Relaxed structures from a DFT study of these cases:
- HfCl4 adsorbed on a full inhibitor layer of 3-hexyne (bound by hexyne → C6H9* + ½ H2; 2.8 per nm²) on bare TiN(100)
- HfCl4 adsorbed on a full inhibitor layer of 3-hexyne (bound by hexyne → C6H9* + ½ H2; 2.8 per nm²), less one molecule per cell, on bare TiN(100)
- the reaction HfCl4 → HfCl3* + Cl* at a full inhibitor layer of 3-hexyne (bound by hexyne → C6H9* + ½ H2; 2.8 per nm²), less one molecule per cell, on bare TiN(100)

They can include metastable forms and reference structures, such as a clean host or a free molecule. Learned potentials proposed many of the starting structures, and made any amorphous part.

A slab (C24Cl4H36HfN80Ti80), relaxed in r2SCAN+rVV10 with the first 80 atoms held:
225
Lattice="13.3585 0 0 0 13.3585 0 0 0 25" pbc="T T F"
N 0 0 6
N 6.679 0 6
Ti 4.676 0.668 6
Ti 11.355 0.668 6
N 2.672 1.336 6
N 9.351 1.336 6
Ti 0.668 2.004 6
Ti 7.347 2.004 6
N 5.343 2.672 6
N 12.023 2.672 6
Ti 3.34 3.34 6
Ti 10.019 3.34 6
N 1.336 4.008 6
N 8.015 4.008 6
Ti 6.011 4.676 6
Ti 12.691 4.676 6
N 4.008 5.343 6
N 10.687 5.343 6
Ti 2.004 6.011 6
Ti 8.683 6.011 6
N 0 6.679 6
N 6.679 6.679 6
Ti 4.676 7.347 6
Ti 11.355 7.347 6
N 2.672 8.015 6
N 9.351 8.015 6
Ti 0.668 8.683 6
Ti 7.347 8.683 6
N 5.343 9.351 6
N 12.023 9.351 6
Ti 3.34 10.019 6
Ti 10.019 10.019 6
N 1.336 10.687 6
N 8.015 10.687 6
Ti 6.011 11.355 6
Ti 12.691 11.355 6
N 4.008 12.023 6
N 10.687 12.023 6
Ti 2.004 12.691 6
Ti 8.683 12.691 6
Ti 0 0 8.112
Ti 6.679 0 8.112
N 4.676 0.668 8.112
N 11.355 0.668 8.112
Ti 2.672 1.336 8.112
Ti 9.351 1.336 8.112
N 0.668 2.004 8.112
N 7.347 2.004 8.112
Ti 5.343 2.672 8.112
Ti 12.023 2.672 8.112
N 3.34 3.34 8.112
N 10.019 3.34 8.112
Ti 1.336 4.008 8.112
Ti 8.015 4.008 8.112
N 6.011 4.676 8.112
N 12.691 4.676 8.112
Ti 4.008 5.343 8.112
Ti 10.687 5.343 8.112
N 2.004 6.011 8.112
N 8.683 6.011 8.112
Ti 0 6.679 8.112
Ti 6.679 6.679 8.112
N 4.676 7.347 8.112
N 11.355 7.347 8.112
Ti 2.672 8.015 8.112
Ti 9.351 8.015 8.112
N 0.668 8.683 8.112
N 7.347 8.683 8.112
Ti 5.343 9.351 8.112
Ti 12.023 9.351 8.112
N 3.34 10.019 8.112
N 10.019 10.019 8.112
Ti 1.336 10.687 8.112
Ti 8.015 10.687 8.112
N 6.011 11.355 8.112
N 12.691 11.355 8.112
Ti 4.008 12.023 8.112
Ti 10.687 12.023 8.112
N 2.004 12.691 8.112
N 8.683 12.691 8.112
N 6.679 0 10.243
Ti 4.684 0.648 10.228
N 2.67 1.341 10.242
Ti 0.639 1.999 10.242
Ti 7.368 1.984 10.223
N 5.352 2.67 10.232
Ti 3.342 3.342 10.219
Ti 10.047 3.331 10.247
N 1.331 4.009 10.237
N 8.023 4.004 10.242
Ti 5.996 4.7 10.206
Ti 12.666 4.662 10.221
N 4.006 5.345 10.232
N 10.688 5.348 10.25
Ti 2.027 6.01 10.228
Ti 8.694 6.009 10.244
N 0.006 6.675 10.236
Ti 4.697 7.332 10.222
Ti 11.363 7.353 10.231
N 2.675 8.015 10.239
N 9.348 8.014 10.246
Ti 0.642 8.689 10.209
Ti 7.327 8.684 10.23
N 5.346 9.348 10.241
Ti 3.37 10.012 10.223
Ti 10.015 10.017 10.238
Ti 6.04 11.359 10.223
Ti 12.687 11.356 10.21
N 10.678 12.03 10.248
Ti 8.66 12.687 10.235
N 13.353 0.001 10.266
Ti 11.348 0.696 10.255
N 9.353 1.332 10.257
N 12.023 2.671 10.26
N 6.693 6.673 10.254
N 12.015 9.355 10.259
N 1.347 10.694 10.257
N 8.02 10.677 10.258
N 4.001 12.022 10.264
Ti 2.006 12.711 10.378
Ti 5.362 2.677 12.213
Ti 1.323 4.025 12.222
Ti 8.032 4.015 12.238
Ti 0.01 6.706 12.248
Ti 2.696 8.003 12.23
Ti 9.356 8.018 12.247
Ti 1.321 10.612 12.248
Ti 10.667 12.006 12.241
Ti 13.308 0.01 12.336
N 4.685 0.687 12.345
Ti 2.697 1.413 12.296
N 7.341 2.035 12.309
N 9.998 3.34 12.349
N 3.35 3.371 12.315
N 6.024 4.647 12.272
N 12.716 4.688 12.276
Ti 10.72 5.341 12.334
Ti 6.667 6.633 12.347
N 4.679 7.346 12.31
N 11.355 7.365 12.322
N 7.357 8.641 12.296
N 0.689 8.676 12.334
N 6.012 11.364 12.332
N 12.688 11.356 12.268
Ti 4.07 11.982 12.29
N 8.681 12.662 12.326
Ti 6.676 0.021 12.413
N 11.342 0.668 12.368
Ti 9.326 1.333 12.376
N 0.661 2.021 12.37
Ti 3.993 5.332 12.402
N 1.999 6.013 12.372
N 8.699 6.01 12.365
Ti 5.352 9.323 12.364
Ti 12.013 9.371 12.423
N 3.344 9.994 12.355
N 10.009 10.017 12.352
Ti 7.984 10.671 12.405
Ti 12.011 2.682 12.488
N 2.012 12.698 12.482
H 12.714 7.318 14.417
C 6.686 0.176 14.638
C 4.14 5.362 14.617
C 5.291 9.259 14.64
Hf 2.282 12.756 14.607
C 11.932 3.09 14.707
H 8.636 5.06 14.704
H 0.164 5.705 14.672
H 8.769 8.338 14.684
C 7.721 10.246 14.727
C 7.82 0.718 14.816
C 9.128 1.065 14.813
H 7.268 3.906 14.763
C 11.454 4.285 14.793
C 11.38 5.622 14.815
C 5.352 5.699 14.834
H 3.789 7.802 14.808
Cl 12.201 9.638 14.781
C 6.421 9.778 14.786
H 9.787 12.362 14.819
H 11.089 0.204 14.858
Cl 2.778 1.707 14.892
C 6.671 5.982 14.856
Cl 13.302 12.877 14.881
C 12.694 6.361 14.954
H 9.413 2.09 15.055
H 2.302 4.399 15.114
C 7.654 4.865 15.141
H 10.475 6.15 15.11
H 6.969 6.998 15.116
H 7.838 11.281 15.059
C 8.785 9.29 15.243
H 3.271 9.441 15.173
H 9.784 9.709 15.152
C 10.098 13.334 15.222
C 4.087 8.728 15.315
H 5.313 12.053 15.252
H 4.804 0.348 15.562
C 3.005 5.115 15.56
H 2.435 6.051 15.645
C 5.666 13.031 15.601
H 0.117 2.072 15.732
C 12.471 2.435 15.963
H 12.873 6.658 15.993
H 11.892 1.541 16.201
H 7.813 4.712 16.214
H 8.625 9.012 16.291
H 10.154 13.211 16.31
Cl 2.717 11.517 16.562
C 4.29 8.447 16.801
H 3.989 3.7 16.869
C 3.426 4.633 16.943
H 5.059 7.686 16.942
H 13.16 4.214 16.999
C 6.148 12.919 17.043
H 6.994 12.232 17.112
C 12.527 3.344 17.187
H 3.361 8.094 17.256
H 4.601 9.354 17.32
H 6.473 0.535 17.415
H 4.067 5.373 17.426
H 11.534 3.71 17.456
H 2.558 4.458 17.582
H 5.351 12.548 17.689
H 12.936 2.807 18.045

A slab (C24Cl4H36HfN80Ti80), relaxed in r2SCAN+rVV10 with the first 80 atoms held:
225
Lattice="13.3585 0 0 0 13.3585 0 0 0 25" pbc="T T F"
N 0 0 6
N 6.679 0 6
Ti 4.676 0.668 6
Ti 11.355 0.668 6
N 2.672 1.336 6
N 9.351 1.336 6
Ti 0.668 2.004 6
Ti 7.347 2.004 6
N 5.343 2.672 6
N 12.023 2.672 6
Ti 3.34 3.34 6
Ti 10.019 3.34 6
N 1.336 4.008 6
N 8.015 4.008 6
Ti 6.011 4.676 6
Ti 12.691 4.676 6
N 4.008 5.343 6
N 10.687 5.343 6
Ti 2.004 6.011 6
Ti 8.683 6.011 6
N 0 6.679 6
N 6.679 6.679 6
Ti 4.676 7.347 6
Ti 11.355 7.347 6
N 2.672 8.015 6
N 9.351 8.015 6
Ti 0.668 8.683 6
Ti 7.347 8.683 6
N 5.343 9.351 6
N 12.023 9.351 6
Ti 3.34 10.019 6
Ti 10.019 10.019 6
N 1.336 10.687 6
N 8.015 10.687 6
Ti 6.011 11.355 6
Ti 12.691 11.355 6
N 4.008 12.023 6
N 10.687 12.023 6
Ti 2.004 12.691 6
Ti 8.683 12.691 6
Ti 0 0 8.112
Ti 6.679 0 8.112
N 4.676 0.668 8.112
N 11.355 0.668 8.112
Ti 2.672 1.336 8.112
Ti 9.351 1.336 8.112
N 0.668 2.004 8.112
N 7.347 2.004 8.112
Ti 5.343 2.672 8.112
Ti 12.023 2.672 8.112
N 3.34 3.34 8.112
N 10.019 3.34 8.112
Ti 1.336 4.008 8.112
Ti 8.015 4.008 8.112
N 6.011 4.676 8.112
N 12.691 4.676 8.112
Ti 4.008 5.343 8.112
Ti 10.687 5.343 8.112
N 2.004 6.011 8.112
N 8.683 6.011 8.112
Ti 0 6.679 8.112
Ti 6.679 6.679 8.112
N 4.676 7.347 8.112
N 11.355 7.347 8.112
Ti 2.672 8.015 8.112
Ti 9.351 8.015 8.112
N 0.668 8.683 8.112
N 7.347 8.683 8.112
Ti 5.343 9.351 8.112
Ti 12.023 9.351 8.112
N 3.34 10.019 8.112
N 10.019 10.019 8.112
Ti 1.336 10.687 8.112
Ti 8.015 10.687 8.112
N 6.011 11.355 8.112
N 12.691 11.355 8.112
Ti 4.008 12.023 8.112
Ti 10.687 12.023 8.112
N 2.004 12.691 8.112
N 8.683 12.691 8.112
N 6.679 0 10.241
Ti 4.684 0.648 10.225
N 2.669 1.341 10.243
Ti 0.639 2 10.241
Ti 7.369 1.987 10.221
N 5.352 2.669 10.231
Ti 3.341 3.342 10.22
Ti 10.047 3.333 10.248
N 1.33 4.009 10.238
N 8.023 4.005 10.241
Ti 5.996 4.699 10.206
Ti 12.666 4.661 10.222
N 4.006 5.344 10.231
N 10.688 5.349 10.25
Ti 2.027 6.011 10.228
Ti 8.695 6.009 10.245
N 0.007 6.674 10.236
Ti 4.696 7.333 10.223
Ti 11.363 7.353 10.232
N 2.675 8.015 10.239
N 9.348 8.014 10.246
Ti 0.643 8.689 10.209
Ti 7.328 8.684 10.23
N 5.345 9.347 10.241
Ti 3.369 10.012 10.224
Ti 10.015 10.015 10.238
Ti 6.04 11.357 10.223
Ti 12.688 11.356 10.209
N 10.678 12.03 10.247
Ti 8.661 12.687 10.235
N 13.353 0.002 10.265
Ti 11.348 0.698 10.254
N 9.353 1.332 10.257
N 12.023 2.671 10.26
N 6.692 6.674 10.253
N 12.015 9.355 10.258
N 1.347 10.694 10.257
N 8.021 10.678 10.258
N 4.001 12.022 10.265
Ti 2.005 12.711 10.381
Ti 5.362 2.674 12.212
Ti 1.323 4.025 12.223
Ti 8.031 4.017 12.239
Ti 0.009 6.706 12.249
Ti 2.697 8.002 12.231
Ti 9.356 8.018 12.248
Ti 1.32 10.612 12.25
Ti 10.666 12.006 12.24
Ti 13.306 0.011 12.337
N 4.686 0.686 12.337
Ti 2.699 1.411 12.3
N 7.341 2.034 12.304
N 9.998 3.34 12.35
N 3.35 3.369 12.316
N 6.024 4.647 12.271
N 12.716 4.69 12.278
Ti 10.72 5.341 12.337
Ti 6.666 6.634 12.343
N 4.68 7.345 12.312
N 11.356 7.366 12.324
N 7.358 8.642 12.295
N 0.689 8.675 12.333
N 6.012 11.363 12.331
N 12.688 11.357 12.266
Ti 4.071 11.985 12.288
N 8.682 12.662 12.331
Ti 6.681 0.015 12.398
N 11.339 0.668 12.369
Ti 9.323 1.334 12.375
N 0.661 2.021 12.37
Ti 3.993 5.33 12.401
N 2 6.013 12.373
N 8.699 6.01 12.367
Ti 5.353 9.327 12.364
Ti 12.014 9.372 12.423
N 3.345 9.995 12.357
N 10.011 10.018 12.352
Ti 7.986 10.672 12.405
Ti 12.011 2.683 12.489
N 2.009 12.697 12.483
H 12.69 7.327 14.429
C 6.653 0.184 14.631
C 4.133 5.348 14.616
C 5.301 9.266 14.644
Hf 2.249 12.747 14.606
C 11.941 3.098 14.708
H 7.267 3.886 14.721
H 8.634 5.045 14.713
H 0.147 5.719 14.684
H 8.75 8.314 14.662
C 7.737 10.241 14.727
C 7.781 0.738 14.815
C 9.083 1.106 14.816
C 11.447 4.288 14.793
C 11.363 5.624 14.816
C 5.346 5.676 14.842
H 3.836 7.775 14.802
Cl 12.217 9.656 14.78
C 6.433 9.783 14.788
H 11.059 0.291 14.892
Cl 2.797 1.687 14.899
C 6.665 5.956 14.868
H 9.787 12.42 14.887
Cl 13.271 12.913 14.876
H 9.348 2.145 15.02
C 12.673 6.37 14.965
H 4.638 13.074 15.004
H 2.289 4.391 15.094
C 7.648 4.834 15.132
H 10.452 6.145 15.104
H 6.968 6.971 15.128
H 9.797 9.667 15.127
H 7.871 11.267 15.079
C 8.792 9.263 15.225
H 3.274 9.4 15.163
C 10.073 0.05 15.263
C 4.106 8.708 15.311
C 2.984 5.112 15.545
H 2.414 6.049 15.608
C 5.594 13.088 15.568
H 0.158 2.118 15.72
H 5.76 12.035 15.816
C 12.51 2.467 15.964
H 12.845 6.664 16.006
H 11.951 1.566 16.221
H 7.794 4.645 16.201
H 8.639 8.98 16.273
H 10.13 13.323 16.354
Cl 2.664 11.451 16.527
H 5.304 1.621 16.575
C 5.466 0.572 16.827
C 4.303 8.429 16.798
H 3.92 3.699 16.89
C 3.378 4.645 16.941
H 5.091 7.688 16.945
H 13.184 4.269 16.973
C 12.571 3.388 17.177
H 3.381 8.051 17.244
H 4.585 9.342 17.323
H 6.389 0.507 17.407
H 4.028 5.379 17.42
H 4.64 0.228 17.451
H 11.575 3.738 17.46
H 2.498 4.499 17.571
H 13.003 2.866 18.033
